Relaxed structures from a DFT study of Ti on Al's site in Al7BN8 (Cm)

They can include metastable forms and reference structures, such as a clean host or a free molecule. Learned potentials proposed many of the starting structures, and made any amorphous part.

A periodic cell (Al41B6N48Ti, net moment 1 μB), relaxed in HSE06:
96
Lattice="9.7657 0 0.0055 4.8829 -9.1373 0.0027 -0.0177 0 -10.5579" pbc="T T T"
Al 4.863 -3.036 -10.552
Al 4.861 -9.119 -10.546
Al 4.987 -6.07 -10.537
N 12.873 -6.083 -10.527
N 8.013 -3.025 -10.533
Al 9.889 -3.029 -10.529
Al 5.042 -0.013 -10.546
N 5.448 -7.611 -9.615
Ti 7.446 -7.605 -9.607
N 10.32 -7.578 -9.624
Al 12.235 -7.57 -9.633
Al 2.477 -4.596 -9.64
N 10.361 -4.581 -9.627
N 5.483 -4.531 -9.631
Al 7.367 -4.512 -9.649
Al 2.488 -1.5 -9.643
N 5.499 -1.55 -9.624
Al 7.375 -1.546 -9.635
N 10.372 -1.479 -9.626
Al 4.95 -4.577 -7.85
Al 4.933 -7.596 -7.833
Al 9.836 -7.624 -7.819
N 12.778 -7.48 -7.784
N 3.027 -4.704 -7.793
Al 9.828 -4.553 -7.849
N 7.907 -4.429 -7.789
N 7.919 -1.649 -7.792
Al 4.951 -1.511 -7.85
Al 9.838 -1.528 -7.844
N 3.032 -1.397 -7.791
N 7.924 -7.793 -7.658
N 5.698 -9.134 -6.996
N 5.537 -6.086 -6.981
Al 7.378 -6.087 -6.955
N 10.581 -6.082 -7.002
B 12.211 -6.083 -6.987
Al 2.495 -3.046 -6.978
N 5.704 -3.044 -7.011
B 7.334 -3.05 -6.997
N 10.421 -3.044 -6.987
N 5.542 -0.005 -6.98
Al 7.379 -0.004 -6.97
B 7.337 -9.134 -6.948
N 12.736 -6.089 -5.397
N 7.855 -3.041 -5.405
N 2.968 -0.015 -5.365
Al 4.87 -6.086 -5.267
N 3.131 -3.047 -5.255
Al 5.009 -3.04 -5.255
Al 9.755 -3.042 -5.273
Al 4.869 -0.002 -5.266
Al 5.009 -9.135 -5.243
N 12.898 -9.132 -5.244
N 8.013 -6.08 -5.236
Al 9.89 -6.084 -5.244
N 5.491 -7.583 -4.35
Al 7.374 -7.578 -4.354
N 10.373 -7.636 -4.352
Al 12.256 -7.643 -4.358
N 5.487 -4.586 -4.354
Al 7.368 -4.587 -4.367
Al 2.492 -4.533 -4.364
N 10.378 -4.535 -4.352
Al 2.485 -1.567 -4.356
N 5.495 -1.497 -4.35
Al 7.376 -1.485 -4.362
N 10.368 -1.549 -4.343
Al 4.96 -7.614 -2.572
Al 9.836 -7.594 -2.573
Al 9.836 -4.567 -2.577
Al 4.952 -4.542 -2.576
Al 4.955 -1.529 -2.575
Al 9.839 -1.502 -2.564
N 12.806 -7.738 -2.511
N 7.918 -7.477 -2.516
N 7.916 -4.667 -2.539
N 3.035 -4.431 -2.516
N 3.034 -1.663 -2.52
N 7.922 -1.376 -2.512
N 5.548 -9.125 -1.702
N 10.605 -9.128 -1.743
B 12.227 -9.128 -1.725
N 5.7 -6.072 -1.739
N 10.429 -6.081 -1.716
Al 12.268 -6.084 -1.7
B 7.34 -6.047 -1.738
B 2.456 -3.042 -1.72
N 5.546 -3.035 -1.707
Al 7.386 -3.028 -1.699
N 10.594 -3.037 -1.727
Al 2.506 -0.004 -1.714
N 7.867 -6.007 -0.221
N 12.737 -9.123 -0.112
N 2.98 -3.052 -0.121
Al 9.761 -6.062 -0.006
N 3.198 -0.058 -0.015

A periodic cell (Al41B6N48Ti, charge -1), relaxed in HSE06:
96
Lattice="9.7657 0 0.0055 4.8829 -9.1373 0.0027 -0.0177 0 -10.5579" pbc="T T T"
Al 4.871 -9.123 -10.544
N 8.049 -9.132 -10.541
Al 5.013 -6.063 -10.548
Al 9.705 -6.068 -10.529
N 12.892 -6.087 -10.521
N 8.005 -3.069 -10.51
Al 4.881 -3.046 -10.543
Al 9.878 -3.037 -10.521
Al 5.03 -0.004 -10.537
N 5.492 -7.611 -9.616
N 10.346 -7.59 -9.627
Al 12.241 -7.573 -9.625
Al 2.484 -4.596 -9.632
Al 7.422 -4.631 -9.583
N 10.371 -4.576 -9.624
N 5.502 -4.538 -9.629
Al 7.374 -1.57 -9.626
Al 2.495 -1.48 -9.637
N 5.493 -1.546 -9.625
N 10.374 -1.482 -9.625
Ti 7.442 -7.505 -9.543
Al 9.785 -4.564 -7.852
Al 4.956 -7.6 -7.822
Al 9.782 -7.594 -7.838
N 12.799 -7.47 -7.78
N 3.04 -4.707 -7.788
Al 4.974 -4.567 -7.85
N 7.912 -1.598 -7.787
Al 4.943 -1.497 -7.845
Al 9.825 -1.539 -7.84
N 3.027 -1.44 -7.788
N 7.887 -4.274 -7.714
N 7.887 -7.911 -7.625
Al 7.432 -6.079 -7.115
N 10.413 -9.116 -6.983
Al 12.251 -9.112 -6.965
N 5.561 -6.082 -6.998
N 10.595 -6.08 -7.002
B 12.219 -6.082 -6.992
Al 2.489 -3.068 -6.973
N 10.416 -3.053 -6.982
N 5.689 -3.013 -6.997
B 7.338 -2.999 -6.979
B 2.446 -0.055 -6.953
N 0.799 -0.025 -6.991
N 12.75 -6.087 -5.394
N 7.852 -3.001 -5.375
N 2.964 -0.049 -5.355
Al 9.746 -9.133 -5.267
Al 4.891 -6.083 -5.288
N 8.01 -6.079 -5.315
Al 9.882 -6.084 -5.258
Al 5 -3.029 -5.253
Al 9.749 -3.042 -5.268
N 12.887 -9.126 -5.234
N 3.122 -3.051 -5.242
Al 0.115 -0.008 -5.245
N 5.49 -7.587 -4.367
Al 7.376 -7.578 -4.416
N 10.374 -7.629 -4.352
Al 12.255 -7.634 -4.355
N 5.487 -4.581 -4.368
Al 7.372 -4.588 -4.417
Al 2.491 -4.54 -4.359
N 10.378 -4.542 -4.35
Al 2.481 -1.573 -4.336
N 10.364 -1.552 -4.33
N 5.487 -1.487 -4.339
Al 7.369 -1.475 -4.338
Al 4.958 -7.618 -2.588
Al 9.834 -7.59 -2.574
N 7.917 -7.49 -2.576
N 7.914 -4.671 -2.588
Al 9.831 -4.578 -2.573
Al 4.954 -4.545 -2.589
Al 4.954 -1.529 -2.562
Al 9.837 -1.505 -2.553
N 12.805 -7.739 -2.508
N 3.035 -4.433 -2.51
N 3.032 -1.659 -2.496
N 7.92 -1.382 -2.489
N 5.689 -6.08 -1.769
B 7.341 -6.068 -1.796
N 5.55 -9.122 -1.703
Al 7.395 -9.115 -1.702
N 10.603 -9.128 -1.733
B 12.229 -9.135 -1.71
N 10.425 -6.084 -1.696
Al 12.264 -6.086 -1.687
Al 7.39 -3.062 -1.684
B 2.459 -3.039 -1.705
N 5.547 -3.042 -1.708
N 10.592 -3.042 -1.719
N 7.847 -6.025 -0.336
N 12.75 -9.131 -0.108
N 2.989 -3.045 -0.117

A periodic cell (Al41B6N48Ti, charge -2, net moment 1 μB), relaxed in HSE06:
96
Lattice="9.7657 0 0.0055 4.8829 -9.1373 0.0027 -0.0177 0 -10.5579" pbc="T T T"
Al 4.885 -9.13 -10.545
Al 5.026 -6.101 -10.529
Al 9.724 -6.061 -10.537
N 12.891 -6.101 -10.529
Al 4.884 -3.06 -10.545
N 8.003 -3.092 -10.508
Al 9.876 -3.056 -10.523
Al 5.007 -0.022 -10.543
Al 2.487 -1.49 -9.656
N 5.461 -7.643 -9.63
N 10.342 -7.605 -9.638
Al 12.251 -7.593 -9.634
Al 7.421 -4.677 -9.561
Al 2.501 -4.607 -9.638
N 5.495 -4.551 -9.634
N 10.398 -4.579 -9.63
N 5.497 -1.558 -9.629
Al 7.377 -1.586 -9.63
N 10.368 -1.505 -9.634
Ti 7.562 -7.462 -9.512
Al 4.977 -7.603 -7.856
Al 4.985 -4.573 -7.852
Al 9.75 -4.593 -7.873
Al 4.938 -1.494 -7.853
Al 9.784 -7.585 -7.834
N 12.802 -7.469 -7.78
N 3.053 -4.717 -7.792
N 7.915 -1.582 -7.788
N 3.025 -1.461 -7.8
Al 9.829 -1.548 -7.849
N 7.865 -4.223 -7.695
N 7.908 -7.944 -7.603
Al 7.438 -6.073 -7.169
N 10.42 -9.121 -6.983
Al 12.255 -9.104 -6.968
N 5.562 -6.088 -6.998
N 10.619 -6.083 -7.002
B 12.226 -6.09 -7.002
Al 2.484 -3.086 -6.986
N 10.411 -3.072 -6.995
N 5.679 -3.004 -6.997
B 7.334 -2.973 -6.978
B 2.451 -0.065 -6.955
N 0.803 -0.035 -6.994
N 12.761 -6.096 -5.386
N 7.854 -2.993 -5.366
Al 4.899 -6.093 -5.296
N 8.016 -6.082 -5.338
Al 9.886 -6.09 -5.27
N 3.12 -3.065 -5.252
Al 9.749 -3.052 -5.281
Al 4.997 -3.034 -5.256
N 2.968 -0.068 -5.348
Al 0.12 -0.014 -5.252
Al 4.865 -0.002 -5.276
N 12.89 -9.131 -5.233
N 5.497 -7.595 -4.371
Al 7.384 -7.582 -4.433
N 10.379 -7.635 -4.357
Al 12.26 -7.639 -4.355
Al 2.495 -4.552 -4.365
N 5.489 -4.587 -4.372
Al 7.374 -4.594 -4.437
N 10.382 -4.549 -4.357
Al 2.479 -1.59 -4.343
N 10.363 -1.563 -4.339
N 5.488 -1.494 -4.341
Al 7.37 -1.478 -4.334
Al 4.968 -7.629 -2.589
Al 9.834 -7.604 -2.577
N 7.922 -7.509 -2.595
N 7.918 -4.673 -2.611
Al 4.962 -4.558 -2.589
Al 9.833 -4.59 -2.582
Al 4.95 -1.539 -2.566
Al 9.836 -1.52 -2.561
N 12.812 -7.749 -2.512
N 3.042 -4.446 -2.52
N 3.031 -1.682 -2.516
N 7.92 -1.397 -2.489
N 5.696 -6.09 -1.768
B 7.355 -6.069 -1.799
Al 7.391 -9.134 -1.709
N 10.438 -6.095 -1.715
Al 12.273 -6.098 -1.692
B 2.465 -3.052 -1.709
N 5.549 -3.051 -1.713
Al 7.393 -3.08 -1.683
N 10.592 -3.055 -1.726
N 0.665 -0.003 -1.721
N 5.721 -0.004 -1.74
B 7.348 -0.015 -1.706
N 7.887 -6.019 -0.374
N 2.996 -3.064 -0.129
N 7.868 -0.017 -0.123
N 3.172 -0.055 -0.023

A periodic cell (Al41B6N48Ti, charge -3), relaxed in HSE06:
96
Lattice="9.7657 0 0.0055 4.8829 -9.1373 0.0027 -0.0177 0 -10.5579" pbc="T T T"
N 8.026 -9.124 -10.53
N 7.983 -3.089 -10.5
Al 9.855 -3.03 -10.529
Al 5.007 -0.024 -10.543
N 10.34 -7.599 -9.658
Al 12.242 -7.583 -9.711
Al 2.484 -4.598 -9.716
N 10.364 -4.578 -9.655
N 5.489 -7.612 -9.632
Ti 7.427 -7.49 -9.553
Al 7.424 -4.66 -9.581
N 5.503 -4.554 -9.641
N 5.479 -1.56 -9.617
Al 7.361 -1.592 -9.605
Al 2.483 -1.47 -9.615
N 10.36 -1.48 -9.619
Al 9.781 -7.605 -7.865
N 12.794 -7.497 -7.879
N 3.034 -4.694 -7.885
Al 4.964 -4.582 -7.863
Al 9.784 -4.566 -7.878
Al 4.945 -7.597 -7.835
N 7.907 -1.603 -7.767
Al 4.937 -1.507 -7.838
Al 9.819 -1.541 -7.834
N 3.022 -1.447 -7.769
N 7.89 -4.273 -7.714
N 7.888 -7.921 -7.636
Al 7.426 -6.085 -7.119
N 10.567 -6.086 -7.063
B 12.225 -6.086 -7.09
N 10.415 -9.119 -6.995
Al 12.256 -9.085 -6.96
N 5.555 -6.089 -6.992
Al 2.496 -3.107 -6.967
N 10.42 -3.063 -6.994
N 5.684 -3.023 -7
B 7.348 -2.999 -6.97
N 0.796 -0.027 -6.995
B 2.456 -0.064 -6.948
N 12.72 -6.093 -5.639
N 7.866 -2.996 -5.379
N 2.978 -0.066 -5.362
Al 9.768 -9.129 -5.266
Al 4.828 -6.09 -5.258
N 8.026 -6.087 -5.327
Al 9.915 -6.09 -5.281
Al 9.771 -3.059 -5.267
Al 4.991 -3.043 -5.252
N 12.881 -9.08 -5.22
N 3.117 -3.11 -5.226
Al 0.106 -0.007 -5.245
N 5.512 -7.605 -4.382
Al 7.387 -7.586 -4.419
N 10.396 -7.629 -4.368
N 5.51 -4.577 -4.382
Al 7.383 -4.596 -4.42
N 10.4 -4.555 -4.364
Al 12.323 -7.486 -4.281
Al 2.559 -4.701 -4.284
Al 2.487 -1.606 -4.336
N 10.365 -1.556 -4.338
N 5.487 -1.496 -4.346
Al 7.374 -1.454 -4.337
Al 4.866 -7.577 -2.619
Al 9.875 -7.608 -2.588
N 7.944 -7.486 -2.584
N 7.939 -4.693 -2.594
Al 4.864 -4.6 -2.619
Al 9.872 -4.575 -2.587
Al 4.936 -1.558 -2.566
Al 9.82 -1.492 -2.558
N 3.022 -1.588 -2.499
N 7.91 -1.465 -2.491
N 12.752 -7.969 -2.411
N 2.983 -4.216 -2.412
Al 12.339 -6.092 -1.915
N 5.724 -6.088 -1.772
B 7.362 -6.074 -1.811
N 5.534 -9.097 -1.718
Al 7.378 -9.078 -1.711
N 10.461 -6.092 -1.73
N 5.532 -3.082 -1.722
Al 7.375 -3.113 -1.69
B 2.457 -2.972 -1.691
N 10.56 -3.004 -1.71
B 7.341 -0.08 -1.699
N 5.688 -0.045 -1.726
N 7.876 -6.033 -0.347
N 12.904 -6.093 -0.067
N 2.983 -2.994 -0.085
N 7.858 -0.057 -0.08
Al 14.641 -9.128 0.003
Al 5.016 -6.067 -0.025
Al 9.755 -6.075 -0.022
Al 4.89 -3.057 0.002

A periodic cell (Al41B6N48Ti, charge -4, net moment 1 μB), relaxed in HSE06:
96
Lattice="9.7657 0 0.0055 4.8829 -9.1373 0.0027 -0.0177 0 -10.5579" pbc="T T T"
Al 4.871 -9.119 -10.545
Al 5.014 -6.089 -10.546
Al 4.872 -3.056 -10.541
N 7.978 -3.097 -10.479
Al 9.85 -3.033 -10.517
Al 4.978 -0.03 -10.535
Al 12.246 -7.586 -9.699
Al 2.499 -4.594 -9.702
N 5.456 -7.628 -9.631
N 10.328 -7.603 -9.65
N 10.387 -4.564 -9.643
N 5.492 -4.546 -9.629
N 5.481 -1.557 -9.603
Al 7.363 -1.59 -9.591
Al 2.471 -1.469 -9.614
N 10.35 -1.489 -9.609
Ti 7.553 -7.441 -9.517
Al 7.419 -4.689 -9.536
Al 4.966 -7.582 -7.855
N 12.794 -7.481 -7.862
N 3.045 -4.687 -7.868
Al 9.748 -4.58 -7.879
Al 9.785 -7.578 -7.842
Al 4.974 -4.57 -7.848
N 3.018 -1.451 -7.76
Al 4.929 -1.49 -7.828
Al 9.82 -1.533 -7.824
N 7.869 -4.202 -7.674
N 7.907 -1.568 -7.75
N 7.912 -7.936 -7.599
Al 7.429 -6.059 -7.156
B 12.232 -6.077 -7.074
N 10.42 -9.107 -6.978
N 5.553 -6.078 -6.973
N 10.591 -6.071 -7.041
Al 2.49 -3.107 -6.962
N 10.412 -3.065 -6.988
N 5.673 -2.997 -6.98
N 0.797 -0.02 -6.982
Al 12.26 -9.06 -6.945
B 7.343 -2.957 -6.947
B 2.46 -0.056 -6.938
N 12.728 -6.084 -5.619
N 7.863 -2.969 -5.353
Al 9.766 -9.119 -5.253
Al 4.834 -6.083 -5.252
N 8.026 -6.074 -5.33
Al 9.914 -6.08 -5.273
Al 9.767 -3.052 -5.261
N 2.979 -0.068 -5.341
Al 4.99 -9.133 -5.234
N 12.88 -9.067 -5.2
N 3.11 -3.103 -5.217
Al 4.984 -3.032 -5.238
N 5.514 -7.596 -4.369
Al 7.391 -7.577 -4.418
N 10.397 -7.619 -4.354
N 5.507 -4.567 -4.369
Al 7.382 -4.582 -4.421
N 10.402 -4.546 -4.354
Al 12.326 -7.473 -4.262
Al 2.561 -4.695 -4.273
Al 2.482 -1.601 -4.324
N 5.485 -1.485 -4.331
N 10.361 -1.55 -4.33
Al 7.372 -1.44 -4.314
Al 4.871 -7.571 -2.602
Al 9.871 -7.603 -2.573
N 7.945 -7.484 -2.585
N 7.939 -4.68 -2.601
Al 4.869 -4.598 -2.601
Al 9.868 -4.57 -2.578
Al 4.931 -1.552 -2.552
N 3.019 -1.593 -2.499
N 7.907 -1.464 -2.474
Al 9.816 -1.492 -2.547
N 12.753 -7.967 -2.395
N 2.987 -4.214 -2.405
Al 12.345 -6.088 -1.899
N 5.729 -6.082 -1.755
B 7.372 -6.067 -1.796
N 5.528 -9.099 -1.719
Al 7.371 -9.08 -1.702
N 10.469 -6.085 -1.727
N 5.533 -3.075 -1.71
Al 7.377 -3.116 -1.673
B 2.462 -2.973 -1.679
N 10.558 -3.002 -1.701
B 7.343 -0.075 -1.676
N 5.686 -0.041 -1.713
N 7.914 -6.011 -0.367
N 12.902 -6.091 -0.057
N 2.986 -2.997 -0.081
N 7.857 -0.061 -0.074
Al 9.771 -6.054 -0.009
N 3.142 -0.044 -0.003

A periodic cell (Al41B6N48Ti, charge -1, net moment 2 μB), relaxed in HSE06:
96
Lattice="9.7657 0 0.0055 4.8829 -9.1373 0.0027 -0.0177 0 -10.5579" pbc="T T T"
Al 4.873 -9.12 -10.542
Al 5.002 -6.089 -10.523
N 12.871 -6.088 -10.528
N 7.996 -3.057 -10.514
Al 4.864 -3.04 -10.546
Al 9.87 -3.039 -10.523
Al 5.002 -0.015 -10.543
N 5.441 -7.631 -9.624
N 10.312 -7.583 -9.626
Al 12.238 -7.58 -9.634
Al 2.485 -4.596 -9.638
Al 7.374 -4.596 -9.608
N 10.37 -4.579 -9.622
N 5.474 -4.534 -9.631
Al 7.373 -1.56 -9.632
Al 2.481 -1.482 -9.648
N 5.494 -1.547 -9.623
N 10.364 -1.493 -9.627
Ti 7.531 -7.486 -9.535
Al 4.95 -7.591 -7.853
Al 4.956 -4.576 -7.85
Al 9.838 -7.622 -7.808
N 12.778 -7.473 -7.78
N 3.029 -4.704 -7.788
Al 9.809 -4.548 -7.848
N 7.92 -1.619 -7.789
Al 4.947 -1.508 -7.849
Al 9.837 -1.523 -7.845
N 3.032 -1.418 -7.79
N 7.904 -4.331 -7.739
N 7.95 -7.854 -7.605
Al 7.386 -6.081 -7.055
Al 12.266 -9.128 -6.963
N 5.534 -6.083 -6.981
N 10.587 -6.076 -7.001
B 12.213 -6.082 -6.99
Al 2.494 -3.052 -6.978
N 5.697 -3.031 -7.004
B 7.343 -3.022 -6.988
N 10.422 -3.04 -6.983
N 0.816 -0.001 -6.994
N 5.549 -0.007 -6.973
B 2.465 -0.017 -6.944
N 12.74 -6.088 -5.391
N 7.853 -3.015 -5.387
Al 4.877 -6.086 -5.274
N 8.002 -6.075 -5.284
Al 9.876 -6.082 -5.254
N 3.126 -3.05 -5.251
Al 5.004 -3.035 -5.254
Al 9.75 -3.038 -5.272
N 2.967 -0.037 -5.349
Al 4.865 -0.003 -5.264
Al 5.009 -9.136 -5.244
N 12.896 -9.128 -5.234
N 5.491 -7.583 -4.355
Al 7.376 -7.574 -4.387
N 10.372 -7.632 -4.357
Al 12.254 -7.638 -4.355
N 5.484 -4.583 -4.358
Al 7.366 -4.585 -4.399
Al 2.491 -4.537 -4.363
N 10.377 -4.536 -4.358
Al 2.48 -1.574 -4.344
N 10.364 -1.551 -4.337
N 5.491 -1.494 -4.34
Al 7.372 -1.479 -4.346
Al 4.963 -7.616 -2.574
Al 9.832 -7.596 -2.577
N 7.919 -7.484 -2.552
N 7.915 -4.662 -2.577
Al 9.832 -4.571 -2.584
Al 4.955 -4.547 -2.577
Al 4.947 -1.53 -2.565
Al 9.833 -1.506 -2.559
N 12.807 -7.74 -2.511
N 3.038 -4.434 -2.517
N 3.028 -1.668 -2.516
N 7.916 -1.384 -2.498
B 7.354 -6.05 -1.766
N 5.541 -9.129 -1.71
Al 7.383 -9.131 -1.702
N 10.598 -9.129 -1.736
N 5.7 -6.075 -1.745
N 10.439 -6.082 -1.728
Al 12.274 -6.086 -1.701
B 2.456 -3.041 -1.71
N 5.543 -3.038 -1.706
Al 7.385 -3.05 -1.687
N 10.587 -3.044 -1.723
B 7.341 0 -1.713
N 7.902 -5.99 -0.306
N 12.737 -9.135 -0.117
N 2.979 -3.054 -0.122
Al 9.769 -6.052 -0.013
N 3.167 -0.056 -0.019

A periodic cell (Al41B6N48Ti, charge -3, net moment 2 μB), relaxed in HSE06:
96
Lattice="9.7657 0 0.0055 4.8829 -9.1373 0.0027 -0.0177 0 -10.5579" pbc="T T T"
Al 4.977 -0.036 -10.551
N 7.975 -3.074 -10.508
Al 9.849 -3.031 -10.532
N 10.308 -7.596 -9.657
Al 12.241 -7.589 -9.716
Al 2.488 -4.599 -9.719
N 10.368 -4.579 -9.653
N 5.446 -7.63 -9.638
Al 7.373 -4.616 -9.61
N 5.475 -4.548 -9.642
N 5.478 -1.562 -9.618
Al 7.359 -1.581 -9.614
Al 2.467 -1.474 -9.627
N 10.349 -1.49 -9.622
Ti 7.53 -7.471 -9.547
Al 4.943 -7.589 -7.866
N 12.774 -7.5 -7.874
N 3.025 -4.693 -7.881
Al 4.948 -4.592 -7.862
Al 9.807 -4.554 -7.877
Al 9.835 -7.631 -7.837
N 7.914 -1.626 -7.771
Al 4.94 -1.518 -7.843
Al 9.83 -1.528 -7.84
N 3.026 -1.425 -7.772
N 7.903 -4.334 -7.743
N 7.948 -7.865 -7.616
Al 7.379 -6.09 -7.051
N 10.561 -6.083 -7.061
B 12.218 -6.088 -7.084
Al 12.271 -9.102 -6.96
N 5.526 -6.091 -6.971
Al 2.499 -3.092 -6.973
N 10.423 -3.053 -6.997
N 5.692 -3.04 -7.008
B 7.351 -3.022 -6.981
N 0.812 -0.007 -7
N 5.551 -0.009 -6.986
B 2.473 -0.03 -6.941
N 12.707 -6.095 -5.629
N 7.867 -3.012 -5.394
N 2.982 -0.054 -5.357
Al 9.771 -9.136 -5.261
N 8.021 -6.083 -5.293
Al 9.911 -6.089 -5.276
Al 9.772 -3.057 -5.272
Al 4.996 -3.048 -5.254
N 12.891 -9.086 -5.223
Al 4.812 -6.093 -5.236
N 3.122 -3.106 -5.237
Al 0.118 0 -5.248
N 5.516 -7.605 -4.371
Al 7.388 -7.583 -4.387
N 10.394 -7.633 -4.37
N 5.509 -4.576 -4.374
Al 7.378 -4.592 -4.4
N 10.401 -4.55 -4.37
Al 12.323 -7.498 -4.283
Al 2.56 -4.69 -4.29
Al 2.485 -1.605 -4.345
N 10.364 -1.556 -4.347
N 5.492 -1.502 -4.349
Al 7.377 -1.46 -4.346
Al 4.866 -7.569 -2.61
Al 9.874 -7.613 -2.588
N 7.947 -7.478 -2.556
N 7.942 -4.683 -2.583
Al 4.862 -4.609 -2.61
Al 9.873 -4.567 -2.594
Al 4.929 -1.56 -2.571
Al 9.815 -1.49 -2.564
N 3.017 -1.594 -2.518
N 7.906 -1.466 -2.503
N 12.746 -7.968 -2.416
N 2.979 -4.217 -2.42
Al 12.35 -6.091 -1.92
B 7.373 -6.058 -1.781
N 10.475 -6.089 -1.758
N 5.522 -9.1 -1.728
Al 7.364 -9.091 -1.71
N 5.741 -6.083 -1.747
N 5.525 -3.081 -1.723
Al 7.368 -3.101 -1.696
B 2.451 -2.973 -1.697
N 10.555 -3.003 -1.714
B 7.333 -0.079 -1.701
N 5.682 -0.047 -1.728
N 7.931 -5.995 -0.314
Al 9.802 -6.059 -0.055
N 12.887 -6.094 -0.07
N 2.973 -3.003 -0.09
N 7.847 -0.058 -0.091
Al 4.879 -9.121 -0.002
Al 5.011 -6.096 0
Al 4.872 -3.053 -0.003
N 3.139 -0.047 -0.009

A periodic cell (Al41B6N48Ti, charge +1), relaxed in DD-RSH-CAM:
96
Lattice="9.7657 0 0.0055 4.8829 -9.1373 0.0027 -0.0177 0 -10.5579" pbc="T T T"
Al 5.003 -6.074 -10.552
N 12.895 -6.1 -10.529
N 8.01 -3.045 -10.535
Al 9.889 -3.047 -10.535
N 3.127 -0.02 -10.546
Al 5.045 -0.014 -10.546
N 5.521 -7.645 -9.638
Ti 7.429 -7.632 -9.633
N 10.337 -7.588 -9.632
Al 12.244 -7.583 -9.641
Al 2.493 -4.606 -9.643
N 10.377 -4.591 -9.631
N 5.489 -4.547 -9.635
Al 7.365 -4.507 -9.627
N 5.484 -1.552 -9.635
Al 7.369 -1.56 -9.639
Al 2.476 -1.526 -9.632
N 10.368 -1.497 -9.631
Al 4.951 -4.581 -7.852
Al 9.84 -4.557 -7.852
Al 4.955 -1.515 -7.852
N 7.925 -7.751 -7.766
Al 4.946 -7.609 -7.83
Al 9.871 -7.623 -7.832
N 12.799 -7.496 -7.801
N 3.034 -4.704 -7.798
N 7.92 -4.441 -7.795
N 7.914 -1.656 -7.795
Al 9.831 -1.545 -7.848
N 3.031 -1.399 -7.793
N 5.542 -6.095 -6.995
Al 7.376 -6.065 -6.959
N 10.595 -6.089 -7.007
B 12.222 -6.085 -6.986
Al 2.496 -3.057 -6.974
N 5.707 -3.047 -7.014
B 7.332 -3.04 -6.987
N 10.426 -3.05 -6.99
N 0.825 -0.009 -7.011
B 2.44 -0.044 -6.962
N 5.542 -0.004 -6.991
Al 7.381 -0.01 -6.974
N 12.744 -6.096 -5.401
N 7.86 -3.047 -5.402
N 2.975 -0.013 -5.4
Al 4.875 -6.093 -5.276
N 8.021 -6.094 -5.252
N 3.136 -3.051 -5.255
Al 5.013 -3.049 -5.257
Al 9.76 -3.049 -5.276
Al 0.126 -0.007 -5.251
Al 4.879 -0.008 -5.275
N 8.017 -0.003 -5.254
Al 9.9 -6.091 -5.249
Al 12.256 -7.653 -4.368
N 5.494 -7.593 -4.36
Al 7.372 -7.584 -4.375
N 10.374 -7.643 -4.356
N 5.494 -4.597 -4.36
Al 7.373 -4.602 -4.372
Al 2.493 -4.538 -4.369
N 10.378 -4.544 -4.354
Al 2.489 -1.571 -4.367
N 10.376 -1.553 -4.351
N 5.494 -1.502 -4.357
Al 7.375 -1.491 -4.366
Al 4.957 -7.63 -2.586
Al 9.847 -7.601 -2.58
Al 4.957 -4.551 -2.586
Al 9.847 -4.581 -2.58
Al 4.963 -1.542 -2.583
Al 9.84 -1.517 -2.577
N 12.805 -7.748 -2.517
N 7.921 -7.483 -2.522
N 7.92 -4.703 -2.525
N 3.04 -4.442 -2.519
N 3.041 -1.656 -2.52
N 7.923 -1.394 -2.516
B 7.333 -6.081 -1.782
N 5.717 -6.091 -1.746
N 10.435 -6.091 -1.715
Al 12.275 -6.095 -1.702
B 2.457 -3.053 -1.724
N 5.548 -3.048 -1.714
Al 7.385 -3.046 -1.701
N 10.596 -3.048 -1.731
N 0.663 -0.001 -1.717
Al 2.495 -0.008 -1.738
N 5.712 -0.001 -1.742
B 7.344 -0.002 -1.731
N 12.744 -9.136 -0.114
N 7.878 -6.076 -0.135
N 2.987 -3.05 -0.123
Al 9.8 -6.072 -0.004
Al 4.886 -3.049 -0.003
Al 9.756 -0.021 -0.008
